Relaxed structures from a DFT study of the reaction O-H* + O-Hf(OH)3* → (O)2Hf(OH)2* + H2O (condensation; following O-H* + HfCl4 → O-HfCl3* + HCl and then O-HfCl3* + H2O → O-HfCl2(OH)* + HCl and then O-HfCl2(OH)* + H2O → O-HfCl(OH)2* + HCl and then O-HfCl(OH)2* + H2O → O-Hf(OH)3* + HCl; the grafted Hf is bonded to two O and one OH of the surface) on hydroxylated monoclinic HfO2(-111), with 2.3 terminal OH and 2.3 bridging OH per nm²

They can include metastable forms and reference structures, such as a clean host or a free molecule. Learned potentials proposed many of the starting structures, and made any amorphous part.

A slab (H14Hf37O81), relaxed in r2SCAN+rVV10 with the first 45 atoms held:
132
Lattice="11.8704 0 0 -4.9449 11.0328 0 0 0 27.5" pbc="T T F"
H 5.751 0.775 6.004
H 0.148 4.439 6
H 6.411 8.122 6.001
O 6.536 0.742 6.556
O 0.933 4.409 6.553
O 7.196 8.091 6.554
H 7.313 2.317 6.789
H 1.708 5.995 6.787
H -3.897 9.674 6.787
O 7.827 3.063 7.194
O 2.221 6.74 7.193
O -3.384 10.418 7.194
O 10.59 0.437 7.717
O 4.985 4.115 7.717
O -0.62 7.793 7.717
O 4.18 0.523 7.891
O -1.425 4.201 7.891
O 4.84 7.878 7.891
O 1.743 1.992 8.309
Hf 9.5 2.307 8.263
O 8.008 5.67 8.308
Hf 3.895 5.984 8.263
O 2.403 9.348 8.307
Hf -1.71 9.662 8.263
Hf 6.26 0.164 8.485
O 8.253 0.694 8.528
Hf 3.756 2.563 8.468
Hf 0.655 3.841 8.484
O 2.648 4.372 8.528
Hf -1.849 6.241 8.467
Hf 6.92 7.519 8.484
O -2.957 8.05 8.527
Hf 4.416 9.918 8.467
Hf 0.508 0.409 8.787
Hf 6.774 4.087 8.787
Hf 1.168 7.764 8.787
O 5.817 2.116 9.188
O 0.213 5.793 9.187
O 6.478 9.47 9.187
O -0.556 2.245 9.378
O 5.71 5.923 9.378
O 0.104 9.6 9.378
O 8.502 3.201 9.728
O 2.897 6.879 9.728
O -2.708 10.556 9.728
O 3.705 2.777 10.45
O -1.898 6.452 10.429
O 4.355 10.119 10.43
O 6.607 0.161 10.803
O 1.025 3.83 10.804
O 7.271 7.498 10.772
O 0.201 0.301 10.934
O 6.469 3.972 10.944
O 0.868 7.66 10.944
Hf 5.463 1.991 11.328
Hf -0.096 5.656 11.293
Hf 6.152 9.323 11.284
Hf -0.268 2.285 11.529
Hf 5.994 5.954 11.546
O 4.216 0.405 11.62
O -1.385 4.098 11.57
O 4.882 7.767 11.607
Hf 0.4 9.637 11.574
O 9.615 1.684 11.682
Hf 8.519 3.509 11.729
O 4.027 5.355 11.708
O -1.578 9.033 11.692
Hf -2.702 10.841 11.745
Hf 2.901 7.187 11.769
Hf 8.359 0.099 11.975
Hf 2.785 3.789 12.037
Hf -2.849 7.471 11.969
O 8.03 5.479 12.336
O 1.762 1.789 12.352
O 2.432 9.16 12.371
O 7.233 1.957 12.536
O 1.635 5.642 12.517
O -3.984 9.291 12.479
O -1.06 6.668 12.841
O 5.209 10.351 12.831
O 4.553 2.927 12.939
O -0.289 2.588 13.549
O 5.986 6.239 13.575
O 0.404 9.927 13.61
O 8.846 3.561 13.883
O 3.196 7.216 13.944
O -2.456 10.832 13.902
O 8.045 0.004 14.086
O 2.421 3.699 14.111
O -3.192 7.328 14.064
Hf 1.428 1.684 14.464
Hf 7.735 5.383 14.488
Hf 2.092 9.093 14.602
Hf 7.656 1.983 14.674
O 0.002 5.083 14.747
O 6.249 8.742 14.717
Hf 1.993 5.624 14.815
Hf -1.112 6.883 14.799
Hf -3.65 9.263 14.784
Hf 5.155 10.558 14.788
O 6.529 3.785 14.885
O 0.222 0.094 14.993
Hf 4.492 3.241 14.999
Hf -1.241 3.505 15.032
Hf 4.993 7.157 15.036
O 0.894 7.463 15.034
O 5.685 1.363 15.092
Hf -0.721 10.762 15.073
O 9.677 1.579 15.348
O 3.202 1.653 15.401
O -1.563 8.878 15.352
O 4.067 5.278 15.46
O -2.342 5.343 15.573
O 3.944 9.036 15.594
O 0.409 2.715 16.091
O 6.687 6.385 16.1
O 1.195 10.146 16.155
H 0.937 3.469 16.478
H 7.205 7.123 16.51
O 1.702 4.984 16.735
O -3.899 8.722 16.726
O 7.648 1.877 16.826
H 8.54 1.679 17.129
O 3.99 0.072 17.219
O 4.971 2.735 17.171
H 3.33 0.769 17.325
Hf 5.949 0.79 17.302
H 2.495 4.918 17.275
H -3.104 8.734 17.267
H 5.435 3.452 17.617
O 6.486 0.418 19.104
H 1.748 11.02 19.928

A slab (H14Hf37O81), relaxed in r2SCAN+rVV10 with the first 45 atoms held:
132
Lattice="11.8704 0 0 -4.9449 11.0328 0 0 0 27.5" pbc="T T F"
H 5.751 0.775 6.004
H 0.148 4.439 6
H 6.411 8.122 6.001
O 6.536 0.742 6.556
O 0.933 4.409 6.553
O 7.196 8.091 6.554
H 7.313 2.317 6.789
H 1.708 5.995 6.787
H -3.897 9.674 6.787
O 7.827 3.063 7.194
O 2.221 6.74 7.193
O -3.384 10.418 7.194
O 10.59 0.437 7.717
O 4.985 4.115 7.717
O -0.62 7.793 7.717
O 4.18 0.523 7.891
O -1.425 4.201 7.891
O 4.84 7.878 7.891
O 1.743 1.992 8.309
Hf 9.5 2.307 8.263
O 8.008 5.67 8.308
Hf 3.895 5.984 8.263
O 2.403 9.348 8.307
Hf -1.71 9.662 8.263
Hf 6.26 0.164 8.485
O 8.253 0.694 8.528
Hf 3.756 2.563 8.468
Hf 0.655 3.841 8.484
O 2.648 4.372 8.528
Hf -1.849 6.241 8.467
Hf 6.92 7.519 8.484
O -2.957 8.05 8.527
Hf 4.416 9.918 8.467
Hf 0.508 0.409 8.787
Hf 6.774 4.087 8.787
Hf 1.168 7.764 8.787
O 5.817 2.116 9.188
O 0.213 5.793 9.187
O 6.478 9.47 9.187
O -0.556 2.245 9.378
O 5.71 5.923 9.378
O 0.104 9.6 9.378
O 8.502 3.201 9.728
O 2.897 6.879 9.728
O -2.708 10.556 9.728
O -1.898 6.45 10.427
O 4.355 10.121 10.429
O 3.705 2.783 10.452
O 6.608 0.163 10.803
O 1.028 3.829 10.806
O 7.271 7.497 10.77
O 0.202 0.302 10.934
O 6.468 3.972 10.944
O 0.869 7.66 10.945
Hf 5.461 1.993 11.33
Hf -0.092 5.654 11.291
Hf 6.15 9.322 11.284
Hf -0.268 2.285 11.528
Hf 5.992 5.955 11.547
O 4.216 0.404 11.616
O -1.383 4.097 11.568
O 4.88 7.767 11.603
Hf 0.402 9.639 11.574
O 9.617 1.685 11.684
Hf 8.518 3.509 11.728
O 4.027 5.356 11.716
O -1.576 9.031 11.693
Hf -2.701 10.839 11.743
Hf 2.9 7.188 11.771
Hf 8.359 0.1 11.975
Hf 2.785 3.79 12.048
Hf -2.85 7.47 11.964
O 8.031 5.478 12.334
O 1.766 1.787 12.352
O 2.434 9.163 12.368
O 7.234 1.958 12.538
O 1.634 5.643 12.521
O -3.984 9.29 12.476
O -1.061 6.662 12.834
O 5.21 10.351 12.831
O 4.546 2.924 12.943
O -0.281 2.592 13.55
O 5.997 6.256 13.571
O 0.408 9.935 13.609
O 8.854 3.563 13.882
O 3.194 7.229 13.949
O -2.454 10.826 13.898
O 8.05 0.008 14.088
O 2.406 3.696 14.131
O -3.19 7.329 14.059
Hf 1.439 1.676 14.456
Hf 7.734 5.386 14.487
Hf 2.094 9.099 14.606
Hf 7.66 1.984 14.677
O 6.251 8.743 14.716
O 0.004 5.088 14.774
Hf 2.011 5.634 14.828
Hf -1.113 6.887 14.786
Hf -3.649 9.262 14.782
Hf 5.159 10.558 14.788
O 6.535 3.783 14.872
O 0.226 0.096 14.994
Hf 4.498 3.241 15.007
Hf -1.24 3.508 15.023
Hf 4.995 7.157 15.039
O 0.888 7.469 15.026
O 5.692 1.364 15.105
Hf -0.717 10.76 15.079
O 9.69 1.584 15.348
O 3.206 1.64 15.395
O 4.087 5.262 15.401
O -1.563 8.876 15.351
O -2.342 5.347 15.574
O 3.949 9.041 15.596
O 0.421 2.715 16.104
O 6.69 6.386 16.098
O 1.195 10.144 16.159
H 0.981 3.423 16.489
H 7.207 7.123 16.511
O -3.897 8.723 16.725
O 7.666 1.853 16.823
O 1.821 5.199 16.798
H 8.562 1.655 17.113
O 3.993 0.055 17.221
O 4.968 2.716 17.163
H 3.336 0.754 17.333
Hf 5.951 0.798 17.307
H 1.058 5.505 17.293
H -3.101 8.742 17.264
H 5.223 3.449 17.731
O 6.468 0.44 19.117
H 6.71 0.066 19.958

A slab (H14Hf37O81), relaxed in r2SCAN+rVV10 with the first 45 atoms held:
132
Lattice="11.8704 0 0 -4.9449 11.0328 0 0 0 27.5" pbc="T T F"
H 5.751 0.775 6.004
H 0.148 4.439 6
H 6.411 8.122 6.001
O 6.536 0.742 6.556
O 0.933 4.409 6.553
O 7.196 8.091 6.554
H 7.313 2.317 6.789
H 1.708 5.995 6.787
H -3.897 9.674 6.787
O 7.827 3.063 7.194
O 2.221 6.74 7.193
O -3.384 10.418 7.194
O 10.59 0.437 7.717
O 4.985 4.115 7.717
O -0.62 7.793 7.717
O 4.18 0.523 7.891
O -1.425 4.201 7.891
O 4.84 7.878 7.891
O 1.743 1.992 8.309
Hf 9.5 2.307 8.263
O 8.008 5.67 8.308
Hf 3.895 5.984 8.263
O 2.403 9.348 8.307
Hf -1.71 9.662 8.263
Hf 6.26 0.164 8.485
O 8.253 0.694 8.528
Hf 3.756 2.563 8.468
Hf 0.655 3.841 8.484
O 2.648 4.372 8.528
Hf -1.849 6.241 8.467
Hf 6.92 7.519 8.484
O -2.957 8.05 8.527
Hf 4.416 9.918 8.467
Hf 0.508 0.409 8.787
Hf 6.774 4.087 8.787
Hf 1.168 7.764 8.787
O 5.817 2.116 9.188
O 0.213 5.793 9.187
O 6.478 9.47 9.187
O -0.556 2.245 9.378
O 5.71 5.923 9.378
O 0.104 9.6 9.378
O 8.502 3.201 9.728
O 2.897 6.879 9.728
O -2.708 10.556 9.728
O 3.705 2.777 10.45
O -1.898 6.452 10.429
O 4.355 10.119 10.43
O 6.608 0.161 10.803
O 1.025 3.83 10.804
O 7.271 7.498 10.771
O 0.201 0.301 10.934
O 6.469 3.972 10.944
O 0.869 7.66 10.944
Hf 5.463 1.991 11.328
Hf -0.096 5.656 11.293
Hf 6.151 9.323 11.284
Hf -0.268 2.285 11.528
Hf 5.993 5.954 11.546
O 4.216 0.405 11.62
O -1.385 4.098 11.57
O 4.882 7.767 11.607
Hf 0.4 9.637 11.574
O 9.615 1.685 11.682
Hf 8.518 3.51 11.729
O 4.027 5.355 11.708
O -1.578 9.034 11.692
Hf -2.702 10.841 11.745
Hf 2.901 7.187 11.769
Hf 8.359 0.099 11.975
Hf 2.785 3.789 12.037
Hf -2.849 7.471 11.969
O 8.03 5.479 12.336
O 1.762 1.789 12.352
O 2.432 9.16 12.371
O 7.233 1.957 12.536
O 1.635 5.642 12.517
O -3.984 9.291 12.479
O -1.06 6.668 12.841
O 5.209 10.351 12.831
O 4.553 2.927 12.939
O -0.288 2.589 13.549
O 5.986 6.24 13.574
O 0.404 9.929 13.61
O 8.846 3.561 13.883
O 3.196 7.216 13.944
O -2.456 10.831 13.902
O 8.045 0.005 14.086
O 2.421 3.7 14.111
O -3.192 7.328 14.064
Hf 1.428 1.685 14.463
Hf 7.734 5.383 14.488
Hf 2.092 9.094 14.603
Hf 7.657 1.984 14.674
O 0.002 5.084 14.747
O 6.249 8.742 14.717
Hf 1.993 5.625 14.814
Hf -1.112 6.883 14.799
Hf -3.651 9.263 14.784
Hf 5.155 10.558 14.788
O 6.528 3.785 14.883
O 0.223 0.095 14.993
Hf 4.492 3.242 15
Hf -1.24 3.505 15.032
Hf 4.993 7.157 15.036
O 0.893 7.463 15.033
O 5.686 1.364 15.095
Hf -0.721 10.762 15.074
O 9.678 1.579 15.347
O 3.203 1.653 15.399
O -1.563 8.878 15.352
O 4.067 5.279 15.46
O -2.342 5.343 15.572
O 3.944 9.036 15.594
O 0.409 2.716 16.091
O 6.688 6.385 16.1
O 1.194 10.146 16.155
H 0.937 3.469 16.478
H 7.206 7.124 16.51
O 1.701 4.985 16.735
O -3.898 8.721 16.726
O 7.648 1.88 16.824
H 8.538 1.687 17.135
O 3.989 0.073 17.22
O 4.968 2.737 17.171
H 3.329 0.77 17.326
Hf 5.948 0.794 17.3
H 2.492 4.921 17.277
H -3.104 8.734 17.266
H 5.428 3.455 17.619
O 6.486 0.426 19.101
H 6.754 0.063 19.939

A slab (H14Hf37O81), relaxed in r2SCAN+rVV10 with the first 45 atoms held:
132
Lattice="11.8704 0 0 -4.9449 11.0328 0 0 0 27.5" pbc="T T F"
H 5.751 0.775 6.004
H 0.148 4.439 6
H 6.411 8.122 6.001
O 6.536 0.742 6.556
O 0.933 4.409 6.553
O 7.196 8.091 6.554
H 7.313 2.317 6.789
H 1.708 5.995 6.787
H -3.897 9.674 6.787
O 7.827 3.063 7.194
O 2.221 6.74 7.193
O -3.384 10.418 7.194
O 10.59 0.437 7.717
O 4.985 4.115 7.717
O -0.62 7.793 7.717
O 4.18 0.523 7.891
O -1.425 4.201 7.891
O 4.84 7.878 7.891
O 1.743 1.992 8.309
Hf 9.5 2.307 8.263
O 8.008 5.67 8.308
Hf 3.895 5.984 8.263
O 2.403 9.348 8.307
Hf -1.71 9.662 8.263
Hf 6.26 0.164 8.485
O 8.253 0.694 8.528
Hf 3.756 2.563 8.468
Hf 0.655 3.841 8.484
O 2.648 4.372 8.528
Hf -1.849 6.241 8.467
Hf 6.92 7.519 8.484
O -2.957 8.05 8.527
Hf 4.416 9.918 8.467
Hf 0.508 0.409 8.787
Hf 6.774 4.087 8.787
Hf 1.168 7.764 8.787
O 5.817 2.116 9.188
O 0.213 5.793 9.187
O 6.478 9.47 9.187
O -0.556 2.245 9.378
O 5.71 5.923 9.378
O 0.104 9.6 9.378
O 8.502 3.201 9.728
O 2.897 6.879 9.728
O -2.708 10.556 9.728
O 3.705 2.777 10.45
O -1.898 6.452 10.429
O 4.355 10.119 10.43
O 6.607 0.161 10.803
O 1.025 3.83 10.804
O 7.271 7.498 10.771
O 0.201 0.301 10.934
O 6.469 3.972 10.944
O 0.869 7.66 10.944
Hf 5.463 1.991 11.328
Hf -0.096 5.656 11.293
Hf 6.152 9.323 11.284
Hf -0.268 2.285 11.528
Hf 5.994 5.954 11.546
O 4.216 0.405 11.619
O -1.385 4.098 11.569
O 4.882 7.767 11.607
Hf 0.4 9.637 11.574
O 9.615 1.684 11.682
Hf 8.519 3.509 11.729
O 4.027 5.355 11.708
O -1.578 9.033 11.692
Hf -2.702 10.841 11.745
Hf 2.901 7.187 11.769
Hf 8.359 0.099 11.975
Hf 2.785 3.789 12.037
Hf -2.849 7.471 11.969
O 8.03 5.479 12.335
O 1.762 1.789 12.352
O 2.432 9.16 12.37
O 7.233 1.957 12.536
O 1.635 5.642 12.517
O -3.984 9.291 12.479
O -1.06 6.668 12.841
O 5.209 10.352 12.831
O 4.554 2.928 12.939
O -0.289 2.588 13.549
O 5.986 6.239 13.574
O 0.404 9.928 13.61
O 8.846 3.561 13.883
O 3.196 7.216 13.944
O -2.456 10.831 13.902
O 8.045 0.005 14.086
O 2.421 3.7 14.111
O -3.192 7.328 14.064
Hf 1.428 1.685 14.464
Hf 7.735 5.383 14.488
Hf 2.092 9.094 14.603
Hf 7.656 1.984 14.673
O 0.002 5.084 14.747
O 6.249 8.742 14.716
Hf 1.993 5.625 14.814
Hf -1.112 6.883 14.799
Hf -3.65 9.263 14.784
Hf 5.155 10.558 14.788
O 6.529 3.785 14.883
O 0.223 0.094 14.992
Hf 4.492 3.242 15
Hf -1.24 3.505 15.032
Hf 4.993 7.157 15.036
O 0.893 7.463 15.033
O 5.685 1.363 15.094
Hf -0.721 10.762 15.074
O 9.677 1.579 15.347
O 3.203 1.653 15.4
O -1.563 8.878 15.352
O 4.067 5.279 15.459
O -2.342 5.343 15.572
O 3.944 9.036 15.594
O 0.409 2.715 16.091
O 6.687 6.385 16.1
O 1.195 10.146 16.155
H 0.937 3.469 16.478
H 7.205 7.123 16.51
O 1.701 4.984 16.735
O -3.898 8.72 16.726
O 7.649 1.878 16.825
H 8.541 1.681 17.129
O 3.99 0.073 17.219
O 4.97 2.736 17.171
H 3.33 0.769 17.326
Hf 5.949 0.792 17.301
H 2.492 4.921 17.276
H -3.104 8.732 17.267
H 5.43 3.454 17.619
O 6.485 0.423 19.103
H 6.73 0.04 19.94

A slab (H12Hf37O80), relaxed in r2SCAN+rVV10 with the first 45 atoms held:
129
Lattice="11.8704 0 0 -4.9449 11.0328 0 0 0 27.5" pbc="T T F"
H 5.751 0.775 6.004
H 0.148 4.439 6
H 6.411 8.122 6.001
O 6.536 0.742 6.556
O 0.933 4.409 6.553
O 7.196 8.091 6.554
H 7.313 2.317 6.789
H 1.708 5.995 6.787
H -3.897 9.674 6.787
O 7.827 3.063 7.194
O 2.221 6.74 7.193
O -3.384 10.418 7.194
O 10.59 0.437 7.717
O 4.985 4.115 7.717
O -0.62 7.793 7.717
O 4.18 0.523 7.891
O -1.425 4.201 7.891
O 4.84 7.878 7.891
O 1.743 1.992 8.309
Hf 9.5 2.307 8.263
O 8.008 5.67 8.308
Hf 3.895 5.984 8.263
O 2.403 9.348 8.307
Hf -1.71 9.662 8.263
Hf 6.26 0.164 8.485
O 8.253 0.694 8.528
Hf 3.756 2.563 8.468
Hf 0.655 3.841 8.484
O 2.648 4.372 8.528
Hf -1.849 6.241 8.467
Hf 6.92 7.519 8.484
O -2.957 8.05 8.527
Hf 4.416 9.918 8.467
Hf 0.508 0.409 8.787
Hf 6.774 4.087 8.787
Hf 1.168 7.764 8.787
O 5.817 2.116 9.188
O 0.213 5.793 9.187
O 6.478 9.47 9.187
O -0.556 2.245 9.378
O 5.71 5.923 9.378
O 0.104 9.6 9.378
O 8.502 3.201 9.728
O 2.897 6.879 9.728
O -2.708 10.556 9.728
O 3.698 2.761 10.434
O -1.907 6.447 10.431
O 4.362 10.13 10.435
O 6.613 0.152 10.792
O 1.008 3.822 10.785
O 7.275 7.505 10.787
O 0.204 0.299 10.936
O 6.47 3.974 10.94
O 0.864 7.659 10.941
Hf 5.494 1.974 11.295
Hf -0.113 5.654 11.291
Hf 6.15 9.335 11.295
Hf -0.271 2.275 11.541
Hf 5.999 5.955 11.546
O 4.227 0.409 11.619
O -1.383 4.089 11.61
O 4.886 7.767 11.608
Hf 0.393 9.636 11.576
O 9.622 1.682 11.68
O 4.024 5.356 11.679
Hf 2.906 7.173 11.746
O -1.581 9.034 11.69
Hf -2.692 10.846 11.75
Hf 8.508 3.492 11.753
Hf 8.357 0.122 11.995
Hf 2.753 3.799 11.98
Hf -2.851 7.472 11.982
O 2.44 9.154 12.34
O 1.768 1.783 12.352
O 8.04 5.468 12.352
O 7.229 1.951 12.524
O 1.63 5.635 12.493
O -3.968 9.314 12.504
O 4.544 2.985 12.845
O -1.059 6.67 12.837
O 5.208 10.359 12.845
O -0.277 2.55 13.571
O 6.002 6.227 13.572
O 0.393 9.892 13.616
O 8.803 3.527 13.929
O 3.209 7.203 13.915
O -2.381 10.883 13.955
O 2.404 3.671 14.064
O -3.178 7.333 14.077
O 3.088 11.018 14.1
Hf 1.462 1.683 14.49
Hf 7.738 5.36 14.508
Hf 2.146 9.019 14.488
O 6.27 8.738 14.728
Hf 7.605 1.935 14.841
Hf 4.491 3.226 14.796
O -0.009 5.059 14.764
Hf 2.002 5.604 14.808
Hf -1.108 6.879 14.794
Hf -3.619 9.275 14.805
Hf 5.162 10.562 14.806
O 5.592 1.367 14.85
O 0.248 0.091 14.992
Hf -1.265 3.464 15.034
O 6.509 3.77 14.976
Hf 5.013 7.143 15.039
O 0.903 7.423 14.971
Hf -0.633 10.798 15.131
O 4.079 5.225 15.34
O 9.685 1.555 15.366
O -1.544 8.889 15.418
O 3.212 1.741 15.561
O -2.342 5.341 15.578
O 3.949 9.008 15.575
O 0.422 2.708 16.11
O 6.687 6.384 16.102
O 1.221 9.939 16.092
H 0.979 3.414 16.5
H 7.201 7.13 16.508
O 7.963 8.706 16.737
O 7.404 1.589 16.84
O 1.831 5.177 16.778
H 3.78 1.089 17.33
H 1.067 5.471 17.279
H -3.114 8.682 17.279
O 4.364 0.317 17.365
Hf 6.386 0.16 17.55
O 2.086 10.445 19.208
H 2.778 10.336 19.855

A slab (H12Hf37O80), relaxed in r2SCAN+rVV10 with the first 45 atoms held:
129
Lattice="11.8704 0 0 -4.9449 11.0328 0 0 0 27.5" pbc="T T F"
H 5.751 0.775 6.004
H 0.148 4.439 6
H 6.411 8.122 6.001
O 6.536 0.742 6.556
O 0.933 4.409 6.553
O 7.196 8.091 6.554
H 7.313 2.317 6.789
H 1.708 5.995 6.787
H -3.897 9.674 6.787
O 7.827 3.063 7.194
O 2.221 6.74 7.193
O -3.384 10.418 7.194
O 10.59 0.437 7.717
O 4.985 4.115 7.717
O -0.62 7.793 7.717
O 4.18 0.523 7.891
O -1.425 4.201 7.891
O 4.84 7.878 7.891
O 1.743 1.992 8.309
Hf 9.5 2.307 8.263
O 8.008 5.67 8.308
Hf 3.895 5.984 8.263
O 2.403 9.348 8.307
Hf -1.71 9.662 8.263
Hf 6.26 0.164 8.485
O 8.253 0.694 8.528
Hf 3.756 2.563 8.468
Hf 0.655 3.841 8.484
O 2.648 4.372 8.528
Hf -1.849 6.241 8.467
Hf 6.92 7.519 8.484
O -2.957 8.05 8.527
Hf 4.416 9.918 8.467
Hf 0.508 0.409 8.787
Hf 6.774 4.087 8.787
Hf 1.168 7.764 8.787
O 5.817 2.116 9.188
O 0.213 5.793 9.187
O 6.478 9.47 9.187
O -0.556 2.245 9.378
O 5.71 5.923 9.378
O 0.104 9.6 9.378
O 8.502 3.201 9.728
O 2.897 6.879 9.728
O -2.708 10.556 9.728
O 3.706 2.785 10.447
O -1.894 6.454 10.431
O 4.352 10.13 10.433
O 6.614 0.154 10.794
O 1.028 3.831 10.804
O 7.269 7.502 10.77
O 0.202 0.305 10.938
O 6.468 3.976 10.945
O 0.873 7.654 10.942
Hf 5.473 1.991 11.326
Hf -0.099 5.651 11.298
Hf 6.143 9.328 11.289
Hf -0.262 2.289 11.543
Hf 5.996 5.957 11.547
Hf 0.403 9.632 11.525
O 4.219 0.405 11.613
O -1.383 4.098 11.573
O 4.875 7.768 11.601
O 9.626 1.688 11.701
Hf 8.515 3.508 11.739
O 4.028 5.355 11.724
O -1.578 9.037 11.686
Hf -2.71 10.848 11.741
Hf 2.904 7.18 11.77
Hf 8.358 0.112 11.992
Hf 2.784 3.776 12.041
Hf -2.851 7.476 11.97
O 8.029 5.487 12.336
O 1.779 1.792 12.359
O 2.43 9.155 12.384
O 7.241 1.957 12.523
O 1.639 5.629 12.533
O -3.993 9.289 12.48
O -1.055 6.676 12.847
O 5.194 10.348 12.847
O 4.542 2.919 12.924
O -0.229 2.627 13.554
O 5.994 6.272 13.572
O 0.416 9.929 13.551
O 8.856 3.589 13.892
O -2.475 10.836 13.87
O 3.181 7.242 13.951
O 8.012 0.002 14.111
O -3.18 7.348 14.068
O 2.446 3.667 14.153
Hf 1.462 1.677 14.503
Hf 7.739 5.394 14.492
Hf 2.102 9.095 14.597
Hf 7.701 2 14.734
O 6.237 8.758 14.747
O 0.009 5.107 14.758
Hf 1.994 5.633 14.822
Hf -1.114 6.895 14.807
Hf -3.661 9.278 14.791
Hf 5.144 10.58 14.808
O 6.523 3.807 14.862
Hf -0.676 10.749 14.94
O 0.23 0.101 14.999
O 5.658 1.402 15.015
Hf 4.488 3.247 14.98
Hf -1.224 3.504 15.037
Hf 4.994 7.165 15.04
O 0.892 7.491 15.047
O 9.752 1.582 15.224
O 4.069 5.294 15.433
O -1.572 8.93 15.38
O 3.244 1.544 15.52
O -2.335 5.366 15.575
O 3.905 9.049 15.613
O 0.429 2.721 16.099
O 6.677 6.389 16.103
O 0.93 10.214 16.181
H 0.951 3.466 16.502
H 7.195 7.132 16.51
O 7.675 1.751 16.749
O 1.714 5.017 16.743
O 7.964 8.689 16.723
O 4.94 2.869 17.105
Hf 6.003 1.025 17.171
H 2.499 4.948 17.292
H -3.12 8.663 17.274
H 5.367 3.602 17.561
O 5.906 0.605 19.048
H 5.852 0.378 19.97

A slab (H12Hf37O80), relaxed in r2SCAN+rVV10 with the first 45 atoms held:
129
Lattice="11.8704 0 0 -4.9449 11.0328 0 0 0 27.5" pbc="T T F"
H 5.751 0.775 6.004
H 0.148 4.439 6
H 6.411 8.122 6.001
O 6.536 0.742 6.556
O 0.933 4.409 6.553
O 7.196 8.091 6.554
H 7.313 2.317 6.789
H 1.708 5.995 6.787
H -3.897 9.674 6.787
O 7.827 3.063 7.194
O 2.221 6.74 7.193
O -3.384 10.418 7.194
O 10.59 0.437 7.717
O 4.985 4.115 7.717
O -0.62 7.793 7.717
O 4.18 0.523 7.891
O -1.425 4.201 7.891
O 4.84 7.878 7.891
O 1.743 1.992 8.309
Hf 9.5 2.307 8.263
O 8.008 5.67 8.308
Hf 3.895 5.984 8.263
O 2.403 9.348 8.307
Hf -1.71 9.662 8.263
Hf 6.26 0.164 8.485
O 8.253 0.694 8.528
Hf 3.756 2.563 8.468
Hf 0.655 3.841 8.484
O 2.648 4.372 8.528
Hf -1.849 6.241 8.467
Hf 6.92 7.519 8.484
O -2.957 8.05 8.527
Hf 4.416 9.918 8.467
Hf 0.508 0.409 8.787
Hf 6.774 4.087 8.787
Hf 1.168 7.764 8.787
O 5.817 2.116 9.188
O 0.213 5.793 9.187
O 6.478 9.47 9.187
O -0.556 2.245 9.378
O 5.71 5.923 9.378
O 0.104 9.6 9.378
O 8.502 3.201 9.728
O 2.897 6.879 9.728
O -2.708 10.556 9.728
O 3.698 2.756 10.433
O -1.907 6.448 10.433
O 4.361 10.127 10.435
O 6.613 0.15 10.792
O 1.005 3.822 10.783
O 7.276 7.506 10.789
O 0.204 0.298 10.936
O 6.471 3.974 10.939
O 0.863 7.659 10.94
Hf 5.495 1.972 11.294
Hf -0.116 5.655 11.293
Hf 6.151 9.335 11.295
Hf -0.272 2.275 11.543
Hf 6 5.954 11.545
O 4.227 0.41 11.622
O -1.385 4.09 11.612
O 4.889 7.767 11.614
Hf 0.392 9.635 11.575
O 9.621 1.682 11.679
O 4.024 5.355 11.671
Hf 2.907 7.172 11.744
O -1.582 9.036 11.69
Hf 8.508 3.492 11.754
Hf -2.693 10.849 11.752
Hf 8.357 0.121 11.994
Hf 2.754 3.798 11.971
Hf -2.849 7.473 11.986
O 2.44 9.151 12.34
O 1.766 1.786 12.354
O 8.037 5.469 12.355
O 7.229 1.949 12.523
O 1.631 5.634 12.488
O -3.967 9.315 12.507
O 4.551 2.993 12.84
O -1.06 6.676 12.842
O 5.208 10.36 12.844
O -0.282 2.548 13.571
O 5.987 6.206 13.576
O 0.392 9.89 13.614
O 8.795 3.524 13.93
O 3.212 7.19 13.911
O 2.419 3.676 14.049
O -2.382 10.889 13.959
O -3.182 7.331 14.081
O 3.084 11.015 14.098
Hf 1.453 1.692 14.5
Hf 7.738 5.358 14.509
Hf 2.144 9.014 14.484
O -0.011 5.055 14.736
O 6.268 8.737 14.727
O 5.582 1.373 14.835
Hf 7.6 1.933 14.838
Hf 4.49 3.228 14.791
Hf 1.983 5.597 14.792
Hf -1.107 6.875 14.804
Hf -3.619 9.276 14.805
Hf 5.16 10.563 14.805
O 0.246 0.091 14.992
Hf -1.266 3.463 15.042
O 6.502 3.771 14.987
Hf 5.013 7.144 15.036
O 0.906 7.422 14.972
Hf -0.634 10.798 15.127
O 9.675 1.551 15.363
O 4.058 5.241 15.409
O -1.545 8.89 15.414
O 3.21 1.756 15.568
O -2.342 5.336 15.575
O 3.945 9.003 15.574
O 0.408 2.711 16.101
O 6.686 6.387 16.103
O 1.22 9.941 16.085
H 0.928 3.463 16.494
H 7.201 7.134 16.505
O 1.699 5.005 16.724
O 7.96 8.707 16.736
O 7.388 1.584 16.837
H 3.78 1.089 17.315
H 2.499 4.971 17.255
H -3.118 8.678 17.28
O 4.364 0.317 17.359
Hf 6.384 0.149 17.552
O 2.094 10.437 19.207
H 2.77 10.307 19.866
